Relaxed surfaces of NaNi4H7 (I4/mmm)

Miller indices refer to the conventional cell with roughly a = 3.6 Å, c = 13.8 Å. A slab's termination, or an adsorbate's site, needn't be the most stable one. Unless it was free, the lattice is the bulk crystal's, which may come from another functional.

A (110) slab (56 H, 8 Na and 32 Ni atoms), relaxed in RPBE with the first 54 atoms held:
96
Lattice="2.5666 6.979 0 -10.2663 0 0 0 0 25.0863" pbc="T T F"
H -6.537 5.575 6.358
H -3.731 5.574 6.358
H -1.404 5.575 6.358
H 1.402 5.574 6.358
Na -5.134 0.903 6.662
Na 0 0.903 6.662
H -7.7 0.208 7.005
H -2.567 0.208 7.005
Ni -5.134 5.547 7.342
Ni -0.001 5.547 7.342
Ni -7.7 5.195 7.379
Ni -2.567 5.195 7.379
H -7.701 3.244 7.542
H -2.568 3.244 7.542
H -5.134 3.843 7.514
H -0.001 3.843 7.514
Ni -7.701 1.55 7.856
Ni -2.567 1.55 7.856
Ni -6.38 3.512 8.64
Ni -3.888 3.512 8.639
Ni -1.247 3.512 8.64
Ni 1.245 3.512 8.639
H -6.5 5.324 8.571
H -3.768 5.323 8.57
H -1.366 5.324 8.571
H 1.365 5.323 8.57
H -9.08 1.77 8.752
H -6.321 1.769 8.752
H -3.947 1.77 8.752
H -1.188 1.769 8.752
Ni -5.134 1.66 9.993
Ni -0.001 1.66 9.993
H -5.134 3.381 9.971
H -0.001 3.381 9.971
H -7.7 3.64 10.033
H -2.567 3.64 10.033
Ni -7.7 5.341 10.023
Ni -2.567 5.341 10.023
H -5.133 0.015 10.129
H 0 0.015 10.129
Na -5.134 6.889 10.084
Na -0.001 6.889 10.084
H -8.951 1.795 11.309
H -6.448 1.795 11.309
H -3.818 1.795 11.309
H -1.314 1.795 11.309
Ni -8.98 3.489 11.293
Ni -6.419 3.49 11.294
Ni -3.847 3.489 11.293
Ni -1.286 3.49 11.294
H -6.449 5.184 11.277
H -3.819 5.184 11.278
H -1.316 5.184 11.277
H 1.314 5.184 11.278
Na -5.134 0.085 12.503
Na 0.001 0.087 12.504
H -5.13 6.961 12.46
H 0.001 6.961 12.457
Ni -7.7 1.635 12.564
Ni -2.567 1.634 12.563
H -7.7 3.334 12.555
H -2.569 3.333 12.553
H -5.134 3.596 12.614
H 0.001 3.597 12.614
Ni -5.134 5.316 12.594
Ni 0.001 5.317 12.593
H -6.324 5.207 13.833
H -3.947 5.202 13.832
H -1.192 5.206 13.829
H 1.189 5.207 13.83
Ni -6.38 3.466 13.949
Ni -3.889 3.46 13.944
Ni -1.245 3.465 13.945
Ni 1.246 3.465 13.947
H -8.899 1.657 14.016
H -6.501 1.658 14.016
H -3.766 1.65 14.015
H -1.366 1.657 14.014
Ni -7.703 5.43 14.736
Ni -2.569 5.425 14.733
H -7.7 3.738 15.044
H -2.567 3.729 15.043
H -5.133 3.124 15.074
H -0.001 3.128 15.073
Ni -5.133 1.422 15.246
Ni -0.001 1.428 15.248
Ni -7.7 1.779 15.206
Ni -2.567 1.781 15.206
H -7.707 6.768 15.592
H -2.575 6.763 15.587
Na -5.133 6.066 15.93
Na -0.006 6.079 15.941
H -8.862 1.394 16.225
H -6.538 1.394 16.225
H -3.721 1.379 16.222
H -1.407 1.395 16.227
